Relaxed structures from a DFT study of Li on Al's site paired with one Al vacancy in Al3Li (Pm-3m)

They can include metastable forms and reference structures, such as a clean host or a free molecule. Learned potentials proposed many of the starting structures, and made any amorphous part.

A periodic cell (Al79Li28), relaxed in r2SCAN:
107
Lattice="12.0029 0 0 0 12.0029 0 0 0 12.0029" pbc="T T T"
Li 8.003 0.019 0.001
Li 2.002 2.001 0.028
Al 5.965 2.001 0.008
Al 10.04 2.001 0.008
Li 8.003 3.982 0.001
Al 2.001 5.965 0.008
Al 5.996 5.995 0
Al 10.01 5.995 0
Li 0.02 8.002 0.001
Li 3.983 8.002 0.001
Li 8.003 8.002 0.007
Al 2.002 10.04 0.008
Al 5.995 10.009 0
Al 10.01 10.009 0
Al 2.001 0 1.998
Al 5.998 0.001 2.001
Al 10.008 0.001 2.001
Al 0.001 2.001 1.999
Al 4.001 2.001 1.999
Al 8.003 2 2.001
Al 2.001 4.001 1.999
Al 5.998 4 2.001
Al 10.008 4 2.001
Al 0.002 5.997 2.001
Al 4.001 5.997 2.001
Al 8.003 5.989 2.001
Al 2.001 8.002 2.002
Al 5.99 8.002 2.001
Al 10.016 8.002 2.001
Al 0.002 10.007 2.001
Al 4.001 10.007 2.001
Al 8.003 10.015 2.001
Li 0.035 0.035 4.009
Li 3.967 0.034 4.009
Li 8.003 0.02 3.997
Al 5.959 2 3.992
Al 10.047 2.001 3.992
Li 0.035 3.966 4.009
Li 3.968 3.967 4.009
Li 8.003 3.981 3.997
Al 2.001 5.958 3.992
Al 5.987 5.987 3.999
Al 10.018 5.987 4
Li 0.021 8.002 3.997
Li 3.982 8.002 3.997
Li 8.003 8.002 3.994
Al 2.001 10.046 3.992
Al 5.987 10.018 4
Al 10.018 10.017 4
Al 2.002 0.001 6.026
Al 5.995 0.002 5.998
Al 10.01 0.002 5.998
Al 0.001 2.001 6.027
Al 4.002 2.001 6.027
Al 8.003 2 5.995
Al 2.002 4 6.026
Al 5.995 3.999 5.998
Al 10.01 3.999 5.998
Al 0.003 5.994 5.998
Al 4 5.994 5.998
Al 8.003 5.988 5.998
Al 2.001 8.002 5.995
Al 5.989 8.002 5.997
Al 10.017 8.002 5.998
Al 0.003 10.01 5.998
Al 4 10.009 5.998
Al 8.003 10.016 5.997
Li 0.002 0.001 7.999
Li 4.001 0.001 7.999
Li 8.003 0.016 8.001
Al 2.002 2.001 7.992
Al 5.985 2.001 7.998
Al 10.021 2.001 7.998
Li 0.002 4 7.999
Li 4.001 4 7.999
Li 8.003 3.985 8.001
Al 2.002 5.984 7.997
Al 5.997 5.996 7.999
Al 10.009 5.996 7.999
Li 0.017 8.002 8.001
Li 3.986 8.002 8.001
Li 8.003 8.002 7.997
Al 2.002 10.02 7.997
Al 5.997 10.008 7.999
Al 10.009 10.008 7.999
Al 2.002 -0.001 9.976
Al 6 0.001 10.001
Al 10.007 0.001 10.001
Al -0.001 2.001 9.976
Al 4.004 2.001 9.976
Al 8.003 2.001 10.005
Al 2.001 4.003 9.976
Al 6 4 10
Al 10.007 4 10
Al 0.002 5.999 10
Al 4.001 5.998 10
Al 8.003 5.99 10.002
Al 2.001 8.002 10.005
Al 5.991 8.002 10.002
Al 10.015 8.002 10.003
Al 0.002 10.005 10
Al 4.001 10.005 10
Al 8.003 10.014 10.003
Li 0.001 0 11.995
Li 4.002 0 11.996
Li 0.001 4.002 11.996
Li 4.002 4.002 11.996

A periodic cell (Al79Li28), relaxed in r2SCAN:
107
Lattice="12.0029 0 0 0 12.0029 0 0 0 12.0029" pbc="T T T"
Li 8.011 0.016 0.007
Li 1.994 1.994 0.04
Al 5.971 1.999 0.007
Al 10.036 1.999 0.007
Li 8.004 3.983 0.002
Al 1.999 5.971 0.007
Al 5.996 5.995 0.003
Al 10.009 5.997 0.002
Li 0.017 8.01 0.007
Li 3.984 8.003 0.002
Li 8.004 8.003 0.004
Al 2 10.035 0.007
Al 5.997 10.008 0.002
Al 10.012 10.012 0.002
Al 4.017 1.996 2.008
Al 8.011 1.996 2.004
Al 11.976 1.975 2.014
Al 1.996 4.017 2.009
Al 6.005 4 2.003
Al 10.006 3.999 2.002
Al 4.001 6.005 2.003
Al 8.005 5.993 2.002
Al 12 6.005 2
Al 1.996 8.011 2.004
Al 5.994 8.005 2.002
Al 10.017 8.008 2.003
Al 3.999 10.006 2.002
Al 8.009 10.016 2.003
Al 11.999 10.028 2.022
Al 1.975 11.976 2.013
Al 6.005 12 2
Al 10.029 11.999 2.022
Li 8.015 0.015 3.998
Li 1.955 1.954 3.97
Al 5.975 1.998 3.994
Al 10.076 1.964 3.995
Li 3.997 3.996 4.008
Li 8.015 3.975 3.999
Li 11.998 3.999 4.006
Al 1.998 5.975 3.994
Al 5.997 5.997 4
Al 10.01 5.997 4
Li 0.016 8.014 3.999
Li 3.975 8.015 3.999
Li 8.013 8.013 3.996
Al 5.997 10.01 3.999
Al 10.044 10.043 4
Al 1.964 10.075 3.995
Li 3.999 11.998 4.006
Al 6 0.001 5.999
Al 10.038 0.001 5.975
Al 3.996 1.994 6.014
Al 8.012 1.995 5.994
Al 11.997 1.979 6.004
Al 1.994 3.995 6.013
Al 5.999 3.995 5.997
Al 10.01 3.996 5.998
Al 0.002 6 5.999
Al 3.996 5.998 5.998
Al 8.006 5.99 5.997
Al 1.996 8.011 5.995
Al 5.99 8.005 5.997
Al 10.02 8.009 5.995
Al 0.002 10.037 5.976
Al 3.996 10.009 5.998
Al 8.009 10.019 5.994
Al 1.98 11.996 6.004
Li 0.003 0.003 7.995
Li 3.995 0.002 7.995
Li 8.011 0.013 7.992
Al 1.998 1.998 7.995
Al 5.987 1.998 7.997
Al 10.022 1.998 7.997
Li 0.003 3.994 7.995
Li 3.995 3.994 7.995
Li 8.003 3.987 7.998
Al 1.999 5.986 7.998
Al 5.995 5.994 7.996
Al 10.01 5.996 7.997
Li 0.013 8.01 7.992
Li 3.987 8.002 7.998
Li 8.005 8.004 7.998
Al 1.999 10.021 7.997
Al 5.997 10.009 7.997
Al 10.013 10.013 7.995
Al 2.002 0 9.979
Al 6.001 0 10
Al 10.007 0.002 10
Al 0 2.001 9.979
Al 4.004 1.999 9.981
Al 8.006 1.999 10.001
Al 1.999 4.003 9.981
Al 5.998 3.997 10.001
Al 10.008 3.997 10
Al 0.001 6 10
Al 3.998 5.997 10.001
Al 8.006 5.989 10.002
Al 1.999 8.005 10.001
Al 5.99 8.005 10.002
Al 10.016 8.004 10.002
Al 0.002 10.007 9.999
Al 3.998 10.007 10
Al 8.005 10.015 10.002
Li 3.999 3.999 12.002
Li 12 4 12
Li 4 11.999 11.999
Li 12 11.999 11.997

A periodic cell (Al79Li28), relaxed in r2SCAN:
107
Lattice="12.0029 0 0 0 12.0029 0 0 0 12.0029" pbc="T T T"
Li 0.019 0.015 0.006
Li 3.981 0.012 0.001
Li 8.006 0.014 0
Li 1.994 2.041 0.006
Al 5.976 2.007 0.001
Al 10.037 2.009 0.003
Li 0.014 4 0.007
Li 3.982 4 0.007
Li 8.013 4 0.006
Li 1.994 5.96 0.006
Al 5.976 5.993 0
Al 10.037 5.991 0.003
Li 0.019 7.985 0.007
Li 3.981 7.988 0.001
Li 8.006 7.986 0
Al 2 10.002 -0.001
Al 5.998 10.002 0.001
Al 10.011 10.002 0.001
Al 1.999 0.007 2.03
Al 5.997 0.003 1.998
Al 10.016 0.006 2
Al 3.997 2.005 2.033
Al 8.009 2.01 1.999
Al 6.001 4 2.004
Al 10.032 4 2.032
Al 3.997 5.995 2.033
Al 8.009 5.991 1.999
Al 1.999 7.993 2.03
Al 5.997 7.997 1.997
Al 10.016 7.995 2
Al 0.002 10.002 2.002
Al 4.001 10.002 2.003
Al 8.006 10.002 1.99
Al 12 2.03 2.063
Al 1.969 4 2.086
Al 12 5.97 2.062
Li 0.008 0.007 4.005
Li 3.988 0.007 4.006
Li 8.012 0.015 3.991
Al 1.977 2.036 4.009
Al 5.991 2.004 3.992
Al 10.042 2.032 3.995
Li 3.992 4 4.013
Li 8.01 4 3.994
Al 1.976 5.964 4.009
Al 5.991 5.996 3.992
Al 10.043 5.969 3.994
Li 0.008 7.993 4.005
Li 3.988 7.993 4.006
Li 8.012 7.985 3.991
Al 2.001 10.002 3.988
Al 5.996 10.002 3.992
Al 10.013 10.002 3.992
Al 1.997 0.004 5.995
Al 5.995 0.004 5.997
Al 10.017 0.007 5.995
Al 0.001 2.036 5.967
Al 3.998 2.01 5.996
Al 8.009 2.011 5.994
Al 1.974 4 5.967
Al 5.998 4 5.997
Al 10.039 4 5.969
Al 0.001 5.965 5.967
Al 3.998 5.99 5.996
Al 8.009 5.989 5.994
Al 1.997 7.996 5.995
Al 5.995 7.996 5.997
Al 10.017 7.994 5.995
Al 0.006 10.002 5.997
Al 3.995 10.002 5.997
Al 8.007 10.002 5.998
Li 0.009 0.009 7.984
Li 3.993 0.002 7.992
Li 8.006 0.009 8.006
Al 1.998 2.018 7.984
Al 5.991 2.005 8.004
Al 10.021 2.007 8
Li 0.004 4 7.975
Li 3.992 4 7.977
Li 8.012 4 7.996
Al 1.997 5.982 7.984
Al 5.991 5.995 8.004
Al 10.021 5.994 8
Li 0.009 7.992 7.984
Li 3.993 7.998 7.992
Li 8.006 7.991 8.006
Al 2 10.002 8.008
Al 5.995 10.002 8.003
Al 10.013 10.002 8.004
Al 2 4 9.949
Al 2 0.006 9.974
Al 5.997 0.004 10.004
Al 10.012 0.003 10.003
Al 0.001 2.001 9.969
Al 4 2.002 9.97
Al 8.007 2.007 10.004
Al 6.002 4 9.995
Al 10.008 4 9.994
Al 0.001 5.999 9.969
Al 4 5.998 9.97
Al 8.007 5.994 10.003
Al 1.999 7.995 9.973
Al 5.997 7.996 10.004
Al 10.012 7.997 10.003
Al 0.001 10.002 9.997
Al 3.999 10.002 9.999
Al 8.008 10.002 10.011

A periodic cell (Al79Li28), relaxed in r2SCAN:
107
Lattice="12.0029 0 0 0 12.0029 0 0 0 12.0029" pbc="T T T"
Li 0.021 0.002 -0.001
Li 3.981 0.001 0
Li 8.003 0.015 -0.001
Li 2.001 2.028 0
Al 5.961 2.017 -0.001
Al 10.045 2.018 0
Li 8.003 4.005 -0.001
Li 0.072 4.052 0
Li 3.931 4.051 -0.001
Al 5.961 5.995 -0.001
Al 10.044 5.995 0
Li 0.063 7.947 0
Li 3.939 7.947 -0.001
Li 8.002 7.982 -0.001
Al 2.001 9.984 -0.001
Al 5.988 9.991 -0.001
Al 10.017 9.991 0
Al 5.993 0.002 1.995
Al 10.012 0.003 1.995
Al 0.007 2.006 2.022
Al 3.996 2.006 2.022
Al 8.003 2.009 1.994
Al 2.002 4.004 2.048
Al 5.993 4 2.001
Al 10.012 4 2.001
Al 0.006 6.001 2.036
Al 3.996 6 2.036
Al 8.002 5.995 1.994
Al 2.001 7.996 2.038
Al 5.991 7.999 1.995
Al 10.014 7.999 1.996
Al -0.001 9.995 2.001
Al 4.002 9.995 2.001
Al 8.002 10 1.988
Al 2.001 12 2.023
Li 0.01 0.002 4.005
Li 3.993 0.002 4.005
Li 8.003 0.009 3.99
Al 2.001 2.018 4.005
Al 5.99 2.003 3.991
Al 10.016 2.004 3.992
Li 0.003 3.999 4.014
Li 4 3.998 4.014
Li 8.003 4.003 3.994
Al 2.001 5.987 4.005
Al 5.986 5.998 3.991
Al 10.019 5.998 3.991
Li 0.006 8.001 4.008
Li 3.996 8.001 4.008
Li 8.002 7.991 3.992
Al 2.001 9.998 3.987
Al 5.995 10.001 3.993
Al 10.011 10.002 3.993
Al 2.001 0.006 6.001
Al 5.994 0.002 6.001
Al 10.011 0.002 6.001
Al -0.001 2.007 6.001
Al 4.003 2.007 6.001
Al 8.003 2.008 6.001
Al 2.002 4 6.001
Al 5.998 3.999 6.001
Al 10.007 3.999 6.001
Al 0 5.994 6.001
Al 4.003 5.994 6.001
Al 8.002 5.994 6.001
Al 2.001 7.998 6.001
Al 5.995 8 6.001
Al 10.01 8.001 6.001
Al 0.007 10.003 6.001
Al 3.995 10.003 6.001
Al 8.003 10.001 6.001
Li 0.01 0.002 7.997
Li 3.993 0.002 7.996
Li 8.003 0.009 8.012
Al 2.001 2.018 7.997
Al 5.99 2.004 8.011
Al 10.016 2.004 8.011
Li 0.003 3.999 7.988
Li 4 3.999 7.988
Li 8.003 4.003 8.008
Al 2.001 5.987 7.996
Al 5.986 5.998 8.01
Al 10.02 5.998 8.01
Li 0.006 8.001 7.994
Li 3.996 8.001 7.993
Li 8.003 7.99 8.01
Al 2.001 9.998 8.014
Al 5.995 10.001 8.009
Al 10.011 10.001 8.009
Al 5.993 0.003 10.007
Al 10.012 0.003 10.007
Al 0.007 2.006 9.98
Al 3.996 2.006 9.98
Al 8.003 2.009 10.008
Al 2.001 4.004 9.954
Al 5.993 4 10.001
Al 10.012 4 10.001
Al 0.006 6.001 9.966
Al 3.996 6 9.966
Al 8.003 5.995 10.008
Al 2.001 7.996 9.963
Al 5.991 7.999 10.006
Al 10.014 7.999 10.007
Al 0 9.995 10.001
Al 4.002 9.995 10.001
Al 8.003 10 10.014
Al 2.001 12.001 9.979

A periodic cell (Al79Li28), relaxed in r2SCAN:
107
Lattice="12.0029 0 0 0 12.0029 0 0 0 12.0029" pbc="T T T"
Li 8.003 0.009 0.01
Li 0.01 3.992 -0.001
Li 3.994 3.991 -0.001
Li 8.003 3.992 0.003
Li 8.003 8.005 0.004
Al 2.002 9.998 0.009
Li 0.023 11.997 0.039
Li 3.981 11.997 0.039
Li 2.002 1.988 0.051
Al 8.003 2.001 2.002
Al 2.002 3.998 2.02
Al 6.003 4.013 2.009
Al 10.003 4.014 2.009
Al 4.009 5.997 2
Al 8.003 6.005 1.994
Al 11.998 5.997 2
Al 2.002 7.985 1.996
Al 5.982 8.014 1.994
Al 10.024 8.014 1.994
Al 0.011 9.975 1.996
Al 3.992 9.975 1.997
Al 8.003 10.007 1.998
Al 5.974 12.001 2.004
Al 10.032 12.001 2.004
Al 4.061 2.075 2.057
Al 11.946 2.075 2.057
Li 0.054 -0.001 3.939
Li 3.95 -0.001 3.939
Li 8.003 0.004 3.988
Al 2.002 2.028 3.985
Al 6 2.007 4.011
Al 10.006 2.008 4.011
Li 4.005 4.025 4.024
Li 8.003 3.999 3.997
Li 12.001 4.026 4.024
Al 2.002 5.995 4.002
Al 6 6.004 4.001
Al 10.006 6.004 4.001
Li 0.007 7.994 3.997
Li 3.996 7.994 3.997
Li 8.003 8.009 3.989
Al 2.002 9.97 3.99
Al 5.993 10.006 3.994
Al 10.014 10.006 3.994
Al 4.008 1.998 5.987
Al 8.003 1.992 6.001
Al 11.999 1.998 5.987
Al 2.002 3.999 5.988
Al 5.998 3.998 6.003
Al 10.008 3.998 6.003
Al 0.007 6 6
Al 3.996 6 6
Al 8.003 5.998 5.997
Al 2.002 8.016 5.978
Al 5.992 8.007 5.998
Al 10.015 8.007 5.998
Al 0.005 10.006 5.993
Al 3.998 10.005 5.993
Al 8.003 10.013 5.992
Al 2.002 11.998 5.952
Al 5.984 12.001 5.986
Al 10.022 12.001 5.986
Li 0.017 0 7.991
Li 3.986 -0.001 7.991
Li 8.003 0.002 8.003
Al 2.002 1.992 7.976
Al 5.982 1.992 8.011
Al 10.024 1.993 8.011
Li 0.01 3.993 7.996
Li 3.993 3.993 7.996
Li 8.003 3.988 8.008
Al 2.002 5.98 8.013
Al 5.992 5.999 8.005
Al 10.015 5.999 8.005
Li 0.022 8.005 8.004
Li 3.982 8.005 8.004
Li 8.003 8.011 8.007
Al 2.002 10.014 8.009
Al 5.99 10.01 8.002
Al 10.017 10.01 8.002
Al 2.002 0.002 10.011
Al 0.016 1.991 9.992
Al 3.988 1.991 9.992
Al 8.003 1.996 10.003
Al 2.002 3.991 9.987
Al 5.996 3.991 10.004
Al 10.011 3.991 10.004
Al 0.003 5.999 10.002
Al 4 5.999 10.002
Al 8.003 5.996 10.01
Al 2.002 8.015 10.016
Al 5.993 8.005 10.007
Al 10.014 8.005 10.007
Al 0.002 10 10.002
Al 4.001 10 10.001
Al 8.003 10.012 10.01
Al 5.991 11.999 10.013
Al 10.015 11.999 10.013
Al 5.978 2.002 11.999
Al 10.029 2.002 11.999
Al 2.002 5.975 11.994
Al 5.996 5.998 11.999
Al 10.011 5.999 11.999
Li 0.011 7.994 12
Li 3.993 7.994 12
Al 5.998 10.007 11.998
Al 10.009 10.007 11.998

A periodic cell (Al79Li28), relaxed in r2SCAN:
107
Lattice="12.0029 0 0 0 12.0029 0 0 0 12.0029" pbc="T T T"
Al 10.079 2.043 -0.001
Al 10.079 5.957 -0.001
Al 1.993 0.014 2.017
Al 5.995 0.005 1.993
Al 10.012 0.005 1.993
Al 3.993 2.007 2.022
Al 8.011 2.01 1.991
Al 11.999 2.023 2.018
Al 1.986 4.001 2.044
Al 6.002 4 2.003
Al 10.035 4 1.985
Al 3.993 5.994 2.022
Al 8.011 5.991 1.991
Al 11.998 5.978 2.018
Al 1.992 7.987 2.017
Al 5.995 7.996 1.993
Al 10.012 7.996 1.993
Al 3.996 10.002 1.998
Al 8.005 10.002 1.987
Al 12.002 10.002 2.001
Li 0.007 0.005 4.001
Li 3.99 0.003 3.999
Li 8.002 0.009 3.991
Al 2.001 2.015 4.005
Al 5.991 2.004 3.99
Al 10.018 2.005 3.991
Li 0.003 4.001 4.013
Li 3.998 4 4.011
Li 8.01 4 3.987
Al 2.001 5.986 4.006
Al 5.991 5.997 3.989
Al 10.018 5.996 3.99
Li 0.006 7.996 4.001
Li 3.99 7.998 3.999
Li 8.002 7.992 3.99
Al 1.998 10.002 3.985
Al 5.992 10.002 3.987
Al 10.009 10.002 3.99
Al 2 0.002 6
Al 5.992 0.004 6
Al 10.012 0.004 6
Al 0.002 2.005 6
Al 4.002 2.007 6
Al 8.004 2.009 6
Al 2.004 4 6
Al 6.001 4.001 6
Al 10.008 4.001 6
Al 0.002 5.997 6
Al 4.002 5.994 6
Al 8.004 5.993 6
Al 2 8 6
Al 5.992 7.997 6
Al 10.012 7.997 6
Al 0.003 10.002 6
Al 3.995 10.002 6
Al 8.006 10.002 6
Li 0.007 0.005 7.999
Li 3.99 0.003 8.001
Li 8.002 0.009 8.01
Al 2.001 2.015 7.995
Al 5.991 2.005 8.011
Al 10.018 2.005 8.01
Li 0.003 4.001 7.987
Li 3.998 4.001 7.989
Li 8.011 4 8.014
Al 2.001 5.987 7.994
Al 5.991 5.997 8.011
Al 10.018 5.996 8.01
Li 0.007 7.996 7.999
Li 3.99 7.998 8.001
Li 8.002 7.992 8.01
Al 1.998 10.002 8.014
Al 5.992 10.002 8.013
Al 10.009 10.002 8.011
Al 1.993 0.014 9.983
Al 5.995 0.005 10.007
Al 10.012 0.005 10.007
Al 3.994 2.007 9.978
Al 8.011 2.011 10.009
Al 11.999 2.023 9.983
Al 1.985 4.001 9.956
Al 6.002 4.001 9.997
Al 10.036 4.001 10.016
Al 3.993 5.994 9.978
Al 8.011 5.991 10.009
Al 11.999 5.978 9.983
Al 1.993 7.987 9.982
Al 5.995 7.996 10.007
Al 10.012 7.996 10.007
Al -0.001 10.002 9.999
Al 3.996 10.002 10.002
Al 8.005 10.002 10.013
Li 0.014 0.013 12.001
Li 3.973 0.019 12.001
Li 8.015 0.025 12.002
Al 5.978 2.009 12.002
Li 1.94 2.096 12.001
Li 3.987 4.001 12.001
Li 8.02 4 12.002
Li 1.939 5.905 12.002
Al 5.978 5.992 12.001
Li 0.014 7.988 12.002
Li 3.973 7.981 12.001
Li 8.015 7.977 12.002
Al 1.996 10.002 12.001
Al 5.996 10.002 12.001
Al 10.009 10.002 12.002

A periodic cell (Al79Li28), relaxed in r2SCAN:
107
Lattice="12.0029 0 0 0 12.0029 0 0 0 12.0029" pbc="T T T"
Li 0.01 0.009 0.012
Li 3.989 0.011 0.007
Li 8.008 0.011 0.008
Li 1.999 2.016 0.004
Al 10.025 2.009 0
Al 2.035 5.984 0.004
Al 9.979 5.998 0.01
Al 6 10.004 0
Li 0.006 4.048 0.053
Li 0.011 7.945 0.051
Al 1.995 0.004 2.025
Al 5.998 0.005 2
Al 10.007 0 1.999
Al 0.004 2.033 2.026
Al 3.991 2.018 2.025
Al 8.012 2.017 2.003
Al 2.036 4.005 2.027
Al 6.003 3.997 2.001
Al 9.971 4.009 2.003
Al 4.021 6 1.998
Al 7.987 5.998 1.994
Al 2.035 7.993 1.996
Al 6 8.006 1.991
Al 9.977 7.993 1.993
Al 0.001 9.969 1.998
Al 3.995 9.991 1.997
Al 8.014 9.991 1.993
Li 0.007 7.947 3.942
Li 0 0.001 3.993
Li 3.996 0.004 3.997
Li 8.006 0.009 3.985
Al 1.998 2.008 4.021
Al 5.993 2.006 3.992
Al 10.013 2.006 3.995
Li 4.009 4 4.007
Li 7.996 3.994 3.998
Li 0.001 4.053 3.954
Al 2.033 5.989 3.986
Al 6.001 5.996 4.001
Al 9.975 5.998 3.984
Li 4.003 8 3.994
Li 7.996 8.001 3.993
Al 1.999 10.005 3.995
Al 5.997 10.005 3.993
Al 10.008 10.001 3.993
Al 5.998 0.005 5.991
Al 10.012 0.005 5.993
Al 4.002 2.008 5.997
Al 8.007 2.006 5.997
Al 11.996 2.015 5.986
Al 2 4.005 5.995
Al 6.001 4.001 5.998
Al 10.008 3.999 5.994
Al 0.001 5.998 5.965
Al 3.99 5.998 5.984
Al 8.013 5.995 5.983
Al 2 7.999 5.99
Al 5.995 7.998 5.994
Al 10.01 8 5.991
Al 0.003 9.992 5.987
Al 3.994 10 5.993
Al 8.007 10.005 5.993
Al 1.992 12 5.993
Li 0.001 0.004 7.995
Li 3.992 0.004 7.994
Li 8.011 0.009 8.004
Al 1.995 2.008 7.981
Al 5.991 2.01 8.007
Al 10.021 2.01 8.007
Li 0.002 4.013 7.993
Li 3.998 4.01 7.994
Li 8.007 4.004 8.003
Al 2.002 5.99 8.005
Al 6 5.997 8.003
Al 10.009 5.997 8.004
Li 0.008 7.988 8.003
Li 3.991 7.991 8.002
Li 8.007 7.991 8.005
Al 1.994 10.007 8.008
Al 5.997 9.999 8.002
Al 10.015 10.001 8.003
Al 1.994 0.009 9.985
Al 6 0.003 10.006
Al 10.013 0.003 10.009
Al 0.011 2.017 9.995
Al 3.989 2.006 9.979
Al 8.008 2.007 10.004
Al 2.001 3.998 9.981
Al 6.002 4.003 10.002
Al 10.006 4.002 10.006
Al 0.002 6 10.031
Al 3.993 6.001 10.012
Al 8.013 5.997 10.021
Al 2 8.002 10.005
Al 5.999 7.999 10.007
Al 10.011 8.001 10.013
Al 0.001 9.991 10.014
Al 3.995 9.999 10.003
Al 8.007 10.001 10.01
Al 5.982 2.004 12
Li 4.002 3.994 12.001
Li 7.996 3.993 12.001
Al 6 5.999 11.993
Li 4.001 8.003 11.998
Li 7.997 8.001 11.999
Al 1.999 10.016 12
Al 10.01 9.999 12

A periodic cell (Al79Li28), relaxed in r2SCAN:
107
Lattice="12.0029 0 0 0 12.0029 0 0 0 12.0029" pbc="T T T"
Li 0.007 0.019 0.008
Li 3.98 0.02 0.005
Li 8.017 0.021 0.006
Al 5.983 2.007 0
Li 1.955 2.065 -0.001
Li 4.003 3.997 -0.001
Li 8.004 3.993 0
Al 10.002 5.972 0
Li 0.011 7.984 0.004
Al 5.998 10.005 -0.001
Al 1.99 0.019 2.016
Al 5.998 0.006 1.997
Al 10.008 0.008 1.996
Al 3.985 2.019 2.018
Al 8.014 2.016 1.999
Al 12.001 2.059 2.006
Al 2.023 4.002 2.02
Al 6.003 3.999 2.001
Al 9.992 4 1.986
Li 0.002 5.94 1.954
Al 4.021 5.998 1.996
Al 7.988 5.995 1.991
Al 2.019 7.984 1.988
Al 5.999 8.006 1.99
Al 9.992 7.986 1.986
Al 0 9.985 1.995
Al 3.992 9.995 1.995
Al 8.012 9.996 1.99
Li -0.001 0.009 3.99
Li 3.991 0.006 3.993
Li 8.005 0.009 3.986
Al 1.999 2.005 4.019
Al 5.991 2.007 3.989
Al 10.012 2.003 3.993
Li 0.002 4.006 4
Li 4.007 4.001 4.004
Li 8 3.994 3.991
Al 2.021 5.984 3.983
Al 6.001 5.997 4
Al 9.989 5.99 3.981
Li 0.008 7.983 3.978
Li 3.995 7.996 3.988
Li 8.002 7.996 3.987
Al 1.997 10.011 3.99
Al 5.995 10.005 3.989
Al 10.008 10.005 3.989
Al 5.997 0.007 5.992
Al 10.012 0.006 5.996
Al 4.003 2.006 5.998
Al 8.008 2.006 5.997
Al 11.998 2.004 5.998
Al 2.004 4.004 6.001
Al 6.002 4.002 5.999
Al 10.005 3.998 6.001
Al 0.002 5.996 5.981
Al 3.991 5.996 5.989
Al 8.013 5.992 5.987
Al 2 7.997 5.995
Al 5.995 7.996 5.994
Al 10.011 7.997 5.996
Al 0.002 10 5.996
Al 3.992 10 5.993
Al 8.01 10.005 5.993
Al 1.993 11.999 5.996
Li 0.001 0.009 8.001
Li 3.99 0.007 8
Li 8.008 0.011 8.006
Al 1.994 2.008 7.986
Al 5.99 2.011 8.01
Al 10.021 2.009 8.011
Li 0.002 4.01 8.001
Li 3.994 4.009 7.998
Li 8.014 4.001 8.011
Al 2.001 5.987 8.012
Al 6 5.997 8.006
Al 10.011 5.993 8.011
Li 0.008 7.983 8.015
Li 3.989 7.994 8.003
Li 8.009 7.992 8.005
Al 1.993 10.01 8.01
Al 5.996 10.001 8.007
Al 10.014 10.003 8.007
Al 1.989 0.017 9.99
Al 5.999 0.006 10.008
Al 10.013 0.006 10.009
Al 0.002 2.03 9.999
Al 3.984 2.013 9.986
Al 8.014 2.01 10.009
Al 1.987 4.003 9.989
Al 6.003 4.005 10.002
Al 10.028 4.001 10.025
Al 3.995 6 10.01
Al 8.013 5.994 10.019
Al 1.998 7.995 10.006
Al 5.999 7.997 10.009
Al 10.012 7.997 10.01
Al 0 10.002 10.006
Al 3.992 10.001 10.005
Al 8.009 10.002 10.011
Al 0.001 5.963 10.059
Al 10.062 2.04 12.002
Al 2.007 5.943 11.998
Al 6.001 5.999 11.995
Li 3.992 7.993 11.999
Li 8.004 7.995 12
Al 1.998 10.021 12.001
Al 10.008 10.005 12

A periodic cell (Al79Li28), relaxed in r2SCAN:
107
Lattice="12.0029 0 0 0 12.0029 0 0 0 12.0029" pbc="T T T"
Al 1.993 0.004 2.017
Al 6.008 0.002 1.993
Al 10.004 0 1.998
Al 0.004 2.008 2.02
Al 3.998 2.009 2.017
Al 8.004 2.007 1.999
Al 1.994 3.999 2.02
Al 6.008 4.001 2.001
Al 10.005 4.008 2.03
Al 4.002 6.001 1.998
Al 8.009 5.996 2.028
Al 11.997 6.001 2.029
Al 1.995 8.002 1.999
Al 6.005 8.001 1.993
Al 10.008 7.996 2.028
Al 0.001 9.997 2
Al 4 9.997 1.993
Al 8.004 10.001 1.993
Li 4 0.002 4
Li 8.013 0.008 3.993
Li 11.995 0.003 4.002
Al 1.996 2.006 4.011
Al 5.998 2.006 3.991
Al 10.012 2.014 3.984
Li 0.002 4 4.011
Li 3.999 4.01 4.002
Li 8.004 3.994 4.003
Al 1.988 5.993 3.984
Al 6.012 5.997 3.989
Al 10.008 5.997 4.01
Li 0.009 8.002 4.003
Li 3.994 7.992 3.993
Li 8.003 8.002 4.004
Al 1.996 10.007 3.99
Al 6.003 10.002 3.991
Al 10.008 9.993 3.989
Al 6.01 0.003 6
Al 10.006 0.005 6
Al 4.007 2.011 6
Al 8.007 2.003 6
Al 11.996 2.004 6
Al 1.998 4.009 6
Al 6.002 4 6
Al 10.006 3.993 6
Al 0.009 5.999 6
Al 3.996 5.999 6
Al 7.998 5.992 6
Al 1.998 7.998 6
Al 5.995 8 6
Al 10.013 8.008 6
Al 0.002 10.003 6
Al 3.999 9.995 6
Al 8.005 10.009 6
Al 1.992 11.998 6
Li 4 0.002 8
Li 8.013 0.008 8.008
Li 11.995 0.003 7.998
Al 1.996 2.006 7.989
Al 5.998 2.006 8.01
Al 10.012 2.015 8.017
Li 0.002 4 7.989
Li 4 4.01 7.998
Li 8.004 3.993 7.997
Al 1.987 5.993 8.016
Al 6.012 5.997 8.011
Al 10.008 5.997 7.99
Li 0.009 8.001 7.997
Li 3.994 7.992 8.007
Li 8.003 8.002 7.996
Al 1.996 10.007 8.01
Al 6.003 10.002 8.009
Al 10.008 9.993 8.011
Al 1.994 0.004 9.983
Al 6.008 0.002 10.007
Al 10.004 0 10.002
Al 0.004 2.009 9.98
Al 3.999 2.01 9.983
Al 8.004 2.007 10.001
Al 1.994 3.999 9.98
Al 6.008 4.001 9.999
Al 10.005 4.008 9.971
Al 4.002 6.001 10.001
Al 8.009 5.997 9.972
Al 11.997 6 9.971
Al 1.995 8.002 10.001
Al 6.005 8.001 10.006
Al 10.008 7.995 9.972
Al 0.001 9.997 10
Al 4 9.997 10.007
Al 8.004 10 10.007
Li 3.992 0.01 12.002
Li 8.018 0.011 12.001
Li 11.997 0.008 12.001
Li 1.982 2.021 12.002
Al 5.997 2.014 12.002
Al 10.025 2.035 12.001
Li 3.995 4.009 12.002
Li 8.056 4.044 12.002
Li 11.957 4.049 12.002
Al 1.967 5.98 12.001
Al 6.034 5.999 12.001
Li 8.056 7.948 12.001
Li 11.961 7.949 12.001
Li 3.992 7.986 12.001
Al 1.989 10.009 12.001
Al 6.013 9.992 12.001
Al 10.006 9.972 12.001
